Relaxed structures from a DFT study of interstitial H at the Si core of the basal 90° Shockley partial in SiC (P63mc)

They can include metastable forms and reference structures, such as a clean host or a free molecule. Learned potentials proposed many of the starting structures, and made any amorphous part.

The defect in the dipole's cell (C448HSi448, charge +3), relaxed in r2SCAN:
897
Lattice="19.5304 -20.1947 -1.4829 17.7455 20.1947 1.5496 0 0 12.3107" pbc="T T T"
C 7.005 -2.982 -0.085
Si 5.328 -2.255 -0.101
C 19.124 -17.963 -0.009
Si 20.923 -17.34 -0.02
C 15.705 -15.409 0.004
C 20.994 -15.448 -0.001
Si 17.484 -14.785 0.006
Si 22.788 -14.827 0.001
C 17.505 -12.898 0.019
C 22.817 -12.923 0.023
Si 15.745 -12.26 0.024
Si 21.048 -12.284 0.024
Si 26.39 -12.323 0.043
C 10.426 -10.416 0.023
C 15.736 -10.388 0.036
C 21.05 -10.391 0.038
C 26.395 -10.403 0.047
Si 13.962 -9.77 0.035
Si 19.271 -9.756 0.04
Si 24.613 -9.761 0.044
C 8.643 -7.955 0.003
C 13.936 -7.896 0.049
C 29.964 -7.826 0.049
Si 10.414 -7.355 0.036
C 31.788 -5.286 0.023
Si 6.929 -4.854 -0.033
C 33.712 -2.798 0.006
Si 31.952 -2.124 0.011
C 19.244 -7.861 0.055
C 24.603 -7.843 0.054
Si 15.69 -7.253 0.057
Si 21.014 -7.235 0.056
Si 26.383 -7.204 0.056
C 10.406 -5.509 0.059
C 15.637 -5.372 0.077
C 20.959 -5.342 0.07
C 26.359 -5.282 0.066
Si 12.132 -4.817 0.08
Si 17.383 -4.726 0.078
Si 22.724 -4.705 0.072
Si 28.149 -4.634 0.058
C 12.078 -2.933 0.125
C 17.271 -2.835 0.095
C 22.617 -2.806 0.086
C 28.109 -2.691 0.066
Si 15.474 -2.217 0.111
Si 20.785 -2.195 0.088
Si 26.223 -2.125 0.113
C 15.255 -0.333 0.137
C 20.595 -0.309 0.097
Si 18.772 0.324 0.101
Si 24.103 0.372 0.131
Si 10.315 -2.408 0.153
C 25.986 -0.228 0.189
Si 13.425 0.28 0.189
C 9.893 -0.575 0.45
C 8.306 -0.561 1.101
Si 7.885 -2.393 1.441
C 2.926 -0.318 1.426
C 29.724 -0.229 1.368
Si 4.761 0.291 1.372
C 4.942 2.182 1.435
Si 6.784 2.765 1.44
Si 18.268 -17.322 1.529
C 23.663 -15.473 1.536
C 18.338 -15.435 1.541
Si 14.848 -14.759 1.544
Si 20.124 -14.807 1.541
Si 7.761 -7.351 1.536
C 7.774 -5.497 1.52
C 4.429 -2.877 1.451
Si 2.708 -2.215 1.459
Si 34.669 -2.184 1.55
Si 29.21 -2.101 1.522
Si 36.718 0.34 1.538
Si 31.51 0.406 1.522
C 31.621 2.291 1.539
Si 33.403 2.907 1.546
C 6.824 4.674 1.494
C 28.195 4.865 1.547
C 12.204 9.782 1.547
Si 10.427 10.431 1.541
Si 15.772 10.412 1.548
C 15.791 12.318 1.531
C 21.095 12.282 1.534
Si 17.579 12.933 1.529
Si 22.867 12.886 1.534
Si 12.228 12.983 1.524
C 17.633 14.829 1.51
C 22.902 14.761 1.512
Si 14.086 15.493 1.51
Si 19.429 15.452 1.504
C 19.544 17.35 1.476
Si 17.805 17.998 1.483
C 14.861 -12.885 1.557
C 20.154 -12.91 1.558
C 25.489 -12.95 1.575
Si 13.097 -12.258 1.559
Si 18.39 -12.274 1.561
Si 23.715 -12.3 1.567
C 13.087 -10.4 1.571
C 18.387 -10.39 1.576
C 23.721 -10.395 1.58
Si 11.31 -9.803 1.566
Si 16.613 -9.757 1.578
Si 21.939 -9.759 1.58
Si 27.288 -9.76 1.589
C 11.297 -7.946 1.575
C 16.582 -7.871 1.593
C 21.919 -7.854 1.593
C 27.289 -7.829 1.592
Si 13.048 -7.293 1.59
Si 18.345 -7.241 1.596
Si 23.695 -7.223 1.594
Si 29.074 -7.192 1.591
C 13.012 -5.423 1.615
C 18.287 -5.354 1.612
C 23.652 -5.32 1.607
C 29.086 -5.255 1.584
Si 9.536 -4.918 1.6
Si 14.744 -4.749 1.62
Si 20.042 -4.718 1.612
Si 25.426 -4.668 1.61
Si 30.918 -4.669 1.576
C 14.646 -2.858 1.649
C 19.928 -2.823 1.624
C 25.334 -2.759 1.633
C 30.998 -2.759 1.557
Si 18.117 -2.202 1.633
Si 23.477 -2.174 1.628
C 17.924 -0.317 1.642
C 23.259 -0.288 1.645
C 34.923 -0.287 1.555
Si 21.432 0.337 1.632
C 10.512 2.085 1.644
C 15.942 2.203 1.635
C 21.263 2.225 1.614
C 26.461 2.375 1.612
Si 12.305 2.77 1.64
Si 17.702 2.839 1.62
Si 22.994 2.874 1.609
Si 28.185 3.03 1.555
C 12.24 4.673 1.597
C 17.619 4.727 1.596
C 22.932 4.752 1.587
Si 8.631 5.283 1.558
Si 14.022 5.333 1.594
Si 19.38 5.366 1.589
Si 24.67 5.421 1.574
Si 29.959 5.474 1.562
C 8.637 7.217 1.552
C 13.993 7.243 1.572
C 19.341 7.257 1.572
C 24.65 7.287 1.566
C 29.958 7.33 1.569
Si 12.204 7.864 1.565
Si 17.557 7.882 1.57
Si 22.87 7.891 1.568
Si 28.182 7.929 1.566
C 17.548 9.774 1.553
C 22.856 9.76 1.557
Si 21.086 10.396 1.551
Si 26.393 10.38 1.562
C 9.552 -3.089 1.664
Si 12.861 -2.259 1.673
Si 16.104 0.311 1.664
C 12.576 -0.376 1.755
Si 26.67 0.536 1.826
Si 10.703 0.185 1.888
Si 7.493 0.205 2.748
Si 28.855 0.544 2.835
C 5.617 -0.362 2.882
Si 6.929 -4.854 3.045
C 7.005 -2.982 2.993
Si 5.328 -2.256 2.978
Si 2.082 0.322 2.98
C 7.688 2.103 2.968
C 2.249 2.213 2.997
Si 4.066 2.825 2.984
Si 5.937 5.328 3.035
C 20.28 14.807 3.048
Si 22.064 15.42 3.043
Si 16.772 15.465 3.047
C 16.886 17.365 3.027
C 19.107 -17.966 3.067
Si 20.914 -17.343 3.057
C 20.989 -15.451 3.076
C 15.696 -15.417 3.08
Si 17.475 -14.791 3.081
Si 22.785 -14.828 3.078
C 17.502 -12.902 3.096
C 22.816 -12.924 3.1
Si 15.742 -12.264 3.099
Si 21.045 -12.286 3.1
Si 26.39 -12.323 3.121
C 10.426 -10.419 3.102
C 15.735 -10.391 3.113
C 21.049 -10.392 3.115
C 26.396 -10.403 3.124
Si 13.962 -9.771 3.113
Si 19.271 -9.757 3.117
Si 24.616 -9.758 3.121
C 8.643 -7.956 3.081
C 13.936 -7.897 3.128
C 19.243 -7.863 3.132
C 24.608 -7.838 3.131
C 29.968 -7.832 3.129
Si 10.414 -7.356 3.114
Si 15.69 -7.254 3.134
Si 21.013 -7.236 3.133
Si 26.39 -7.197 3.131
C 10.406 -5.509 3.137
C 20.957 -5.342 3.147
C 26.372 -5.267 3.138
C 31.802 -5.315 3.115
Si 22.721 -4.705 3.147
Si 28.167 -4.602 3.112
C 33.727 -2.807 3.092
C 28.162 -2.606 3.083
Si 31.967 -2.158 3.091
C 32.265 -0.263 3.061
Si 34.066 0.359 3.076
C 34.223 2.247 3.081
C 29.036 2.387 3.056
Si 9.548 2.691 3.136
Si 20.358 2.852 3.15
Si 25.572 2.972 3.136
Si 30.79 2.963 3.076
C 9.531 4.625 3.115
C 14.938 4.712 3.138
C 20.282 4.735 3.13
C 25.556 4.824 3.118
C 30.824 4.825 3.089
Si 11.323 5.296 3.127
Si 16.71 5.356 3.131
Si 22.032 5.381 3.123
Si 27.305 5.47 3.093
C 11.312 7.221 3.106
C 16.672 7.255 3.112
C 22 7.263 3.109
C 27.3 7.322 3.102
Si 9.531 7.859 3.091
Si 14.884 7.876 3.108
Si 20.219 7.884 3.108
Si 25.521 7.91 3.105
C 9.535 9.785 3.08
C 14.879 9.779 3.09
C 20.206 9.766 3.093
C 25.509 9.766 3.101
Si 13.101 10.42 3.083
Si 18.435 10.405 3.089
Si 23.734 10.384 3.094
C 13.116 12.341 3.067
C 18.45 12.302 3.072
C 23.735 12.255 3.077
Si 14.912 12.948 3.067
Si 20.229 12.918 3.069
C 14.961 14.85 3.051
C 15.637 -5.372 3.155
Si 12.132 -4.817 3.157
Si 17.382 -4.726 3.155
C 12.079 -2.933 3.203
C 17.271 -2.834 3.171
C 22.608 -2.807 3.16
Si 10.315 -2.408 3.231
Si 15.474 -2.217 3.188
Si 20.779 -2.193 3.163
Si 26.213 -2.1 3.168
C 15.255 -0.332 3.213
C 20.583 -0.307 3.167
Si 18.767 0.324 3.175
Si 24.044 0.365 3.207
C 13.248 2.172 3.19
C 18.611 2.215 3.16
C 23.877 2.253 3.153
Si 15.02 2.82 3.171
C 25.842 -0.235 3.29
Si 13.425 0.28 3.265
C 9.894 -0.575 3.528
C 8.307 -0.561 4.179
C 29.62 -0.208 4.425
C 4.429 -2.878 4.53
Si 7.885 -2.393 4.519
Si 2.708 -2.215 4.538
C 2.93 -0.32 4.507
Si 4.763 0.291 4.451
C 4.943 2.181 4.514
Si 6.785 2.765 4.517
Si 18.258 -17.323 4.604
C 23.662 -15.474 4.612
C 18.332 -15.436 4.618
Si 14.843 -14.761 4.618
Si 20.12 -14.808 4.617
C 14.859 -12.888 4.635
C 20.152 -12.912 4.635
Si 13.095 -12.263 4.635
Si 18.388 -12.275 4.637
Si 23.715 -12.301 4.643
C 13.086 -10.404 4.648
Si 11.31 -9.804 4.644
Si 7.762 -7.352 4.614
C 7.774 -5.498 4.598
Si 30.911 -4.669 4.65
C 30.98 -2.759 4.631
Si 34.655 -2.184 4.632
Si 29.193 -2.076 4.591
C 34.86 -0.285 4.628
Si 36.686 0.34 4.613
Si 31.406 0.398 4.554
C 31.598 2.279 4.605
Si 33.377 2.897 4.613
Si 28.176 3.026 4.6
C 6.824 4.673 4.572
C 28.19 4.862 4.623
Si 8.631 5.283 4.636
Si 29.957 5.464 4.627
C 8.637 7.216 4.629
C 19.342 7.257 4.65
C 24.648 7.292 4.649
C 29.957 7.323 4.644
Si 12.205 7.863 4.643
Si 17.557 7.882 4.648
Si 22.869 7.893 4.647
Si 28.182 7.925 4.644
C 12.206 9.781 4.626
C 17.548 9.774 4.631
C 22.855 9.761 4.635
Si 10.428 10.428 4.619
Si 15.772 10.411 4.627
Si 21.085 10.396 4.629
Si 26.394 10.379 4.64
C 15.79 12.317 4.611
C 21.094 12.282 4.612
Si 17.578 12.933 4.608
Si 22.867 12.885 4.612
Si 12.235 12.97 4.609
C 17.632 14.829 4.591
C 22.901 14.761 4.59
Si 14.092 15.484 4.592
Si 19.428 15.451 4.584
C 19.544 17.349 4.556
Si 17.805 17.996 4.565
C 18.01 19.893 4.559
C 25.489 -12.95 4.652
C 18.386 -10.391 4.652
C 23.722 -10.394 4.656
Si 16.613 -9.757 4.654
Si 21.939 -9.759 4.656
Si 27.288 -9.76 4.666
C 11.297 -7.946 4.653
C 16.582 -7.872 4.67
C 21.919 -7.855 4.669
C 27.288 -7.828 4.668
Si 13.048 -7.293 4.668
Si 18.344 -7.241 4.673
Si 23.695 -7.224 4.671
Si 29.071 -7.189 4.663
C 13.013 -5.423 4.692
C 18.286 -5.354 4.689
C 23.65 -5.32 4.681
C 29.08 -5.245 4.652
Si 9.536 -4.918 4.677
Si 14.744 -4.749 4.698
Si 20.04 -4.717 4.688
Si 25.426 -4.672 4.678
C 9.553 -3.089 4.741
C 14.647 -2.857 4.726
C 19.925 -2.822 4.701
C 25.331 -2.767 4.693
Si 18.114 -2.201 4.71
Si 23.463 -2.177 4.699
C 17.921 -0.315 4.719
C 23.201 -0.292 4.721
Si 16.103 0.311 4.741
Si 21.397 0.337 4.711
C 10.513 2.085 4.722
C 15.941 2.204 4.713
C 21.253 2.226 4.694
C 26.44 2.385 4.674
Si 12.306 2.77 4.718
Si 17.7 2.839 4.698
Si 22.982 2.88 4.682
C 12.24 4.673 4.675
C 17.619 4.727 4.674
C 22.928 4.756 4.667
Si 14.022 5.333 4.672
Si 19.38 5.366 4.667
Si 24.665 5.429 4.655
C 13.994 7.242 4.65
Si 12.862 -2.258 4.751
C 12.577 -0.376 4.832
Si 26.593 0.54 4.85
Si 10.704 0.185 4.965
Si 7.494 0.205 5.826
Si 28.771 0.556 5.865
C 5.619 -0.363 5.96
C 7.689 2.103 6.046
C 19.108 -17.963 6.138
Si 20.915 -17.341 6.131
Si 6.929 -4.854 6.122
C 7.006 -2.982 6.071
C 28.128 -2.627 6.147
Si 5.329 -2.256 6.055
C 32.149 -0.251 6.149
Si 2.077 0.322 6.053
C 2.246 2.213 6.072
C 29.023 2.376 6.123
Si 4.065 2.824 6.06
Si 30.778 2.963 6.13
Si 5.936 5.328 6.112
Si 14.912 12.948 6.15
Si 20.229 12.918 6.147
C 20.28 14.808 6.127
C 14.961 14.851 6.137
Si 22.064 15.42 6.121
Si 16.769 15.468 6.129
C 16.878 17.37 6.111
C 15.694 -15.41 6.159
C 20.99 -15.45 6.151
Si 17.478 -14.786 6.159
Si 22.785 -14.828 6.154
C 17.502 -12.9 6.175
C 22.816 -12.924 6.177
Si 15.742 -12.263 6.175
Si 21.046 -12.285 6.176
Si 26.39 -12.323 6.198
C 10.427 -10.421 6.18
C 15.735 -10.39 6.19
C 21.049 -10.392 6.191
C 26.395 -10.403 6.201
Si 13.961 -9.771 6.19
Si 19.271 -9.756 6.193
Si 24.614 -9.76 6.198
C 8.644 -7.956 6.159
C 13.936 -7.897 6.205
C 19.242 -7.862 6.208
C 24.604 -7.841 6.208
C 29.965 -7.83 6.203
Si 10.415 -7.355 6.191
Si 15.69 -7.253 6.211
Si 21.012 -7.236 6.21
Si 26.386 -7.202 6.208
C 10.407 -5.509 6.214
C 15.637 -5.372 6.232
C 20.955 -5.343 6.224
C 26.363 -5.276 6.212
C 31.791 -5.303 6.198
Si 12.132 -4.816 6.235
Si 17.383 -4.726 6.233
Si 22.719 -4.709 6.223
Si 28.153 -4.613 6.181
C 22.602 -2.809 6.235
C 33.697 -2.793 6.175
Si 20.773 -2.193 6.24
Si 31.924 -2.153 6.17
Si 26.19 -2.136 6.228
Si 34.014 0.369 6.153
C 18.608 2.215 6.24
C 34.202 2.25 6.157
C 23.872 2.255 6.231
Si 9.549 2.691 6.214
Si 15.02 2.82 6.249
Si 20.353 2.853 6.23
Si 25.569 2.973 6.194
C 9.531 4.625 6.193
C 14.939 4.712 6.216
C 20.281 4.736 6.21
C 25.557 4.819 6.201
C 30.818 4.821 6.164
Si 11.323 5.296 6.205
Si 16.71 5.355 6.209
Si 22.03 5.383 6.203
Si 27.31 5.46 6.172
C 11.312 7.222 6.184
C 16.672 7.254 6.19
C 21.999 7.264 6.189
C 27.301 7.313 6.183
Si 9.531 7.859 6.169
Si 14.884 7.875 6.186
Si 20.218 7.884 6.186
Si 25.522 7.908 6.186
C 9.534 9.784 6.158
C 14.88 9.778 6.169
C 20.205 9.767 6.171
C 25.511 9.764 6.18
Si 13.102 10.417 6.165
Si 18.434 10.406 6.168
Si 23.735 10.383 6.172
C 13.118 12.336 6.153
C 18.45 12.303 6.151
C 23.735 12.254 6.155
C 12.079 -2.933 6.28
C 17.273 -2.833 6.251
Si 10.315 -2.408 6.308
Si 15.474 -2.217 6.266
C 15.257 -0.332 6.292
C 20.567 -0.307 6.251
C 25.783 -0.26 6.31
Si 13.426 0.28 6.344
Si 18.758 0.324 6.256
Si 23.971 0.369 6.262
C 13.248 2.172 6.268
C 9.895 -0.575 6.606
C 8.308 -0.561 7.256
Si 4.763 0.291 7.526
C 4.429 -2.877 7.606
Si 7.886 -2.393 7.596
Si 2.708 -2.214 7.614
C 2.929 -0.319 7.579
C 29.278 -0.208 7.585
C 4.943 2.181 7.59
Si 6.785 2.765 7.594
C 6.824 4.673 7.649
C 19.54 17.351 7.636
Si 17.799 17.997 7.644
C 17.997 19.894 7.628
Si 18.276 -17.313 7.679
C 23.662 -15.473 7.689
C 18.34 -15.428 7.695
Si 20.127 -14.804 7.694
Si 14.853 -14.749 7.701
C 14.86 -12.881 7.713
C 20.156 -12.908 7.712
C 25.489 -12.95 7.73
Si 13.094 -12.261 7.713
Si 18.392 -12.269 7.714
Si 23.715 -12.301 7.72
C 13.086 -10.403 7.725
C 18.388 -10.387 7.729
C 23.72 -10.396 7.733
Si 11.31 -9.803 7.721
Si 16.613 -9.756 7.731
Si 21.938 -9.76 7.733
Si 27.286 -9.762 7.743
C 11.297 -7.946 7.73
C 16.582 -7.87 7.747
C 21.916 -7.857 7.746
C 27.285 -7.831 7.746
Si 7.762 -7.351 7.691
Si 13.048 -7.293 7.745
Si 23.691 -7.229 7.748
Si 29.068 -7.192 7.737
C 7.774 -5.498 7.675
C 29.069 -5.253 7.725
Si 30.889 -4.653 7.729
C 30.927 -2.717 7.714
Si 34.637 -2.179 7.71
Si 29.095 -2.121 7.689
C 34.847 -0.28 7.687
Si 36.686 0.343 7.681
Si 31.385 0.465 7.664
C 26.464 2.343 7.747
C 31.58 2.309 7.688
Si 33.385 2.912 7.692
Si 28.201 2.998 7.672
C 22.928 4.756 7.746
C 28.191 4.835 7.71
Si 8.631 5.283 7.714
Si 14.022 5.333 7.75
Si 19.379 5.367 7.746
Si 24.667 5.422 7.74
Si 29.958 5.458 7.706
C 8.637 7.216 7.707
C 13.993 7.243 7.728
C 19.341 7.258 7.728
C 24.649 7.286 7.728
C 29.956 7.317 7.722
Si 12.205 7.864 7.721
Si 17.557 7.882 7.726
Si 22.869 7.891 7.726
Si 28.182 7.923 7.722
C 12.205 9.782 7.706
C 17.547 9.775 7.709
C 22.857 9.76 7.713
Si 10.427 10.429 7.695
Si 15.772 10.412 7.706
Si 21.086 10.395 7.707
Si 26.394 10.379 7.718
C 15.79 12.319 7.692
C 21.095 12.281 7.689
Si 17.578 12.935 7.687
Si 22.867 12.885 7.689
Si 12.23 12.975 7.69
C 17.631 14.831 7.671
C 22.902 14.76 7.668
Si 14.081 15.492 7.672
Si 19.427 15.452 7.662
Si 18.345 -7.241 7.75
C 13.013 -5.422 7.77
C 18.287 -5.354 7.767
C 23.644 -5.326 7.759
Si 9.537 -4.918 7.755
Si 14.745 -4.749 7.776
Si 20.042 -4.718 7.768
Si 25.416 -4.686 7.753
C 9.553 -3.089 7.819
C 14.647 -2.857 7.804
C 19.928 -2.822 7.783
C 25.311 -2.78 7.76
Si 12.862 -2.258 7.829
Si 18.116 -2.201 7.79
Si 23.452 -2.182 7.774
C 17.922 -0.315 7.803
C 23.192 -0.292 7.802
Si 16.103 0.311 7.822
Si 21.389 0.336 7.792
Si 26.365 0.537 7.806
C 10.513 2.085 7.8
C 15.941 2.203 7.792
C 21.254 2.226 7.773
Si 12.306 2.769 7.795
Si 17.7 2.839 7.778
Si 22.982 2.883 7.765
C 12.24 4.673 7.753
C 17.618 4.727 7.753
C 12.577 -0.376 7.91
Si 10.704 0.185 8.043
Si 7.494 0.205 8.903
C 5.618 -0.362 9.036
C 7.006 -2.982 9.148
Si 5.329 -2.255 9.132
Si 2.08 0.323 9.125
C 7.689 2.103 9.123
C 2.247 2.214 9.147
Si 4.066 2.825 9.137
C 19.117 -17.959 9.216
Si 20.921 -17.339 9.209
C 15.724 -15.373 9.24
C 20.993 -15.447 9.23
Si 17.497 -14.766 9.239
Si 22.787 -14.827 9.232
C 8.643 -7.955 9.236
Si 6.93 -4.854 9.199
C 28.076 -2.704 9.216
C 32.137 -0.214 9.225
Si 34.063 0.39 9.218
Si 28.88 0.586 9.154
C 34.22 2.268 9.232
C 29.045 2.372 9.245
Si 30.819 2.987 9.239
Si 5.937 5.328 9.189
Si 9.531 7.859 9.247
C 9.534 9.786 9.235
C 14.877 9.78 9.247
C 20.206 9.766 9.249
Si 13.099 10.422 9.244
Si 18.435 10.405 9.245
Si 23.736 10.383 9.249
C 13.113 12.346 9.234
C 18.452 12.302 9.228
C 23.736 12.254 9.233
Si 20.23 12.918 9.224
Si 14.909 12.954 9.229
C 20.281 14.807 9.204
C 14.953 14.86 9.217
Si 22.065 15.42 9.198
Si 16.764 15.471 9.207
C 16.864 17.375 9.19
C 17.511 -12.887 9.252
C 22.817 -12.923 9.255
Si 15.746 -12.258 9.255
Si 21.048 -12.284 9.255
Si 26.39 -12.323 9.276
C 10.427 -10.418 9.256
C 15.736 -10.387 9.267
C 21.049 -10.391 9.27
C 26.394 -10.404 9.28
Si 13.962 -9.77 9.267
Si 19.271 -9.756 9.272
Si 24.612 -9.762 9.276
C 13.936 -7.897 9.282
C 19.243 -7.862 9.287
C 24.6 -7.846 9.286
C 29.962 -7.824 9.282
Si 10.415 -7.355 9.269
Si 15.69 -7.253 9.289
Si 21.013 -7.236 9.289
Si 26.379 -7.209 9.287
C 10.406 -5.509 9.292
C 15.638 -5.372 9.31
C 20.957 -5.343 9.303
C 26.35 -5.289 9.291
C 31.774 -5.272 9.28
Si 12.132 -4.816 9.313
Si 17.383 -4.726 9.311
Si 22.722 -4.708 9.305
Si 28.136 -4.644 9.258
C 17.272 -2.834 9.329
C 22.613 -2.807 9.322
C 33.67 -2.774 9.257
Si 15.474 -2.217 9.344
Si 20.78 -2.194 9.324
Si 26.184 -2.161 9.286
Si 31.885 -2.121 9.26
C 20.583 -0.307 9.34
C 25.855 -0.261 9.34
Si 18.765 0.324 9.34
Si 23.999 0.375 9.326
C 13.248 2.172 9.346
C 18.611 2.215 9.319
C 23.885 2.254 9.303
Si 9.548 2.691 9.292
Si 15.02 2.82 9.327
Si 20.357 2.852 9.31
Si 25.593 2.944 9.317
C 9.531 4.625 9.27
C 14.938 4.712 9.294
C 20.281 4.735 9.288
C 25.567 4.797 9.276
C 30.821 4.831 9.251
Si 11.323 5.295 9.283
Si 16.709 5.356 9.288
Si 22.031 5.381 9.283
Si 27.311 5.457 9.254
C 11.312 7.221 9.262
C 16.671 7.255 9.267
C 21.999 7.262 9.267
C 27.302 7.31 9.259
Si 14.883 7.876 9.264
Si 20.218 7.884 9.264
Si 25.523 7.908 9.263
C 25.511 9.764 9.257
C 12.079 -2.933 9.358
Si 10.315 -2.408 9.386
C 15.255 -0.332 9.371
Si 13.425 0.28 9.422
C 9.894 -0.575 9.683
C 8.306 -0.561 10.334
Si 4.762 0.291 10.603
C 4.43 -2.877 10.683
Si 7.885 -2.393 10.674
Si 2.709 -2.214 10.69
C 2.928 -0.318 10.655
C 28.393 -0.239 10.72
C 4.942 2.182 10.667
Si 6.784 2.765 10.672
C 6.824 4.674 10.726
C 17.632 14.831 10.745
C 22.903 14.761 10.745
Si 19.428 15.452 10.738
C 19.542 17.351 10.71
Si 17.802 17.999 10.717
C 18.003 19.896 10.694
Si 18.288 -17.312 10.766
C 23.663 -15.472 10.768
C 18.347 -15.426 10.774
Si 20.13 -14.802 10.775
Si 14.859 -14.743 10.783
C 14.863 -12.876 10.792
C 20.157 -12.907 10.792
C 25.489 -12.949 10.808
Si 13.096 -12.257 10.793
Si 18.394 -12.268 10.796
Si 23.715 -12.301 10.799
C 13.086 -10.4 10.803
C 18.388 -10.386 10.809
C 23.72 -10.396 10.812
Si 11.31 -9.802 10.799
Si 16.613 -9.755 10.81
Si 21.939 -9.759 10.812
Si 27.286 -9.761 10.822
C 11.297 -7.945 10.808
C 16.582 -7.87 10.826
C 21.918 -7.855 10.825
C 27.284 -7.83 10.825
Si 7.762 -7.351 10.769
Si 13.048 -7.293 10.823
Si 18.345 -7.241 10.829
Si 23.694 -7.225 10.827
Si 29.067 -7.189 10.821
C 7.774 -5.497 10.753
C 13.013 -5.422 10.847
C 18.287 -5.354 10.845
C 23.651 -5.32 10.84
C 29.058 -5.245 10.813
Si 9.536 -4.918 10.832
Si 20.043 -4.718 10.846
Si 25.427 -4.676 10.842
Si 30.863 -4.618 10.812
C 30.858 -2.618 10.802
Si 34.654 -2.176 10.779
Si 28.917 -2.109 10.784
C 34.882 -0.274 10.754
Si 36.705 0.346 10.752
Si 31.757 0.577 10.835
C 21.264 2.224 10.85
C 26.492 2.294 10.831
C 31.68 2.396 10.784
Si 22.994 2.875 10.849
Si 28.185 3.016 10.789
Si 33.45 2.966 10.784
C 12.24 4.673 10.831
C 17.618 4.727 10.83
C 22.933 4.751 10.822
C 28.193 4.849 10.788
Si 8.631 5.283 10.791
Si 14.021 5.333 10.828
Si 19.379 5.366 10.824
Si 24.671 5.418 10.815
Si 29.958 5.468 10.793
C 8.637 7.217 10.785
C 13.992 7.243 10.806
C 19.341 7.257 10.805
C 24.65 7.284 10.802
C 29.957 7.324 10.801
Si 12.204 7.864 10.799
Si 17.557 7.882 10.803
Si 22.87 7.89 10.802
Si 28.181 7.926 10.799
C 12.203 9.783 10.782
C 17.547 9.775 10.786
C 22.857 9.759 10.79
Si 10.426 10.432 10.774
Si 15.772 10.412 10.782
Si 21.087 10.395 10.785
Si 26.394 10.38 10.796
C 15.791 12.319 10.766
C 21.096 12.281 10.767
Si 17.579 12.934 10.763
Si 22.868 12.885 10.767
Si 12.223 12.989 10.77
Si 14.07 15.505 10.752
Si 14.744 -4.749 10.854
C 9.552 -3.089 10.896
C 14.646 -2.858 10.882
C 19.928 -2.824 10.861
C 25.347 -2.757 10.861
Si 12.861 -2.259 10.906
Si 18.116 -2.203 10.868
Si 23.481 -2.181 10.862
C 17.923 -0.317 10.88
C 23.275 -0.291 10.892
Si 16.103 0.311 10.9
Si 21.427 0.338 10.874
Si 26.625 0.413 10.886
C 10.512 2.085 10.878
C 15.942 2.203 10.87
Si 12.305 2.769 10.873
Si 17.701 2.839 10.855
C 12.576 -0.376 10.988
Si 10.704 0.185 11.121
H 30.327 0.337 11.151
Si 7.493 0.205 11.981
C 5.616 -0.362 12.114
Si 2.081 0.323 12.204
Si 29.169 0.594 12.176
C 7.688 2.103 12.201
C 2.249 2.215 12.226
Si 4.067 2.826 12.215
C 32.367 -0.238 12.332
Si 34.14 0.37 12.333
C 34.248 2.263 12.318
C 29.055 2.394 12.301
Si 30.827 3.006 12.334
C 9.531 4.625 12.348
C 25.568 4.799 12.345
C 30.828 4.847 12.331
Si 5.937 5.328 12.267
Si 27.308 5.466 12.331
C 11.311 7.221 12.339
C 16.671 7.255 12.345
C 22 7.261 12.343
C 27.3 7.319 12.335
Si 9.531 7.86 12.324
Si 14.883 7.876 12.341
Si 20.219 7.884 12.341
Si 25.522 7.91 12.338
C 9.534 9.786 12.313
C 14.878 9.78 12.324
C 20.206 9.766 12.326
C 25.51 9.766 12.334
Si 13.1 10.421 12.318
Si 18.435 10.405 12.322
Si 23.735 10.384 12.327
C 13.115 12.343 12.303
C 18.452 12.302 12.304
C 23.735 12.255 12.31
Si 20.23 12.918 12.301
Si 14.911 12.952 12.3
C 20.281 14.807 12.281
C 14.957 14.857 12.284
Si 22.065 15.42 12.275
Si 16.768 15.47 12.28
C 16.875 17.373 12.259
C 13.248 2.172 12.424
C 18.614 2.215 12.395
C 23.896 2.249 12.384
Si 9.548 2.691 12.369
Si 15.02 2.82 12.404
Si 20.36 2.851 12.387
Si 25.601 2.936 12.374
C 14.938 4.712 12.371
C 20.282 4.734 12.364
Si 11.323 5.295 12.36
Si 16.709 5.356 12.365
Si 22.033 5.38 12.359
C 18.006 19.896 13.776
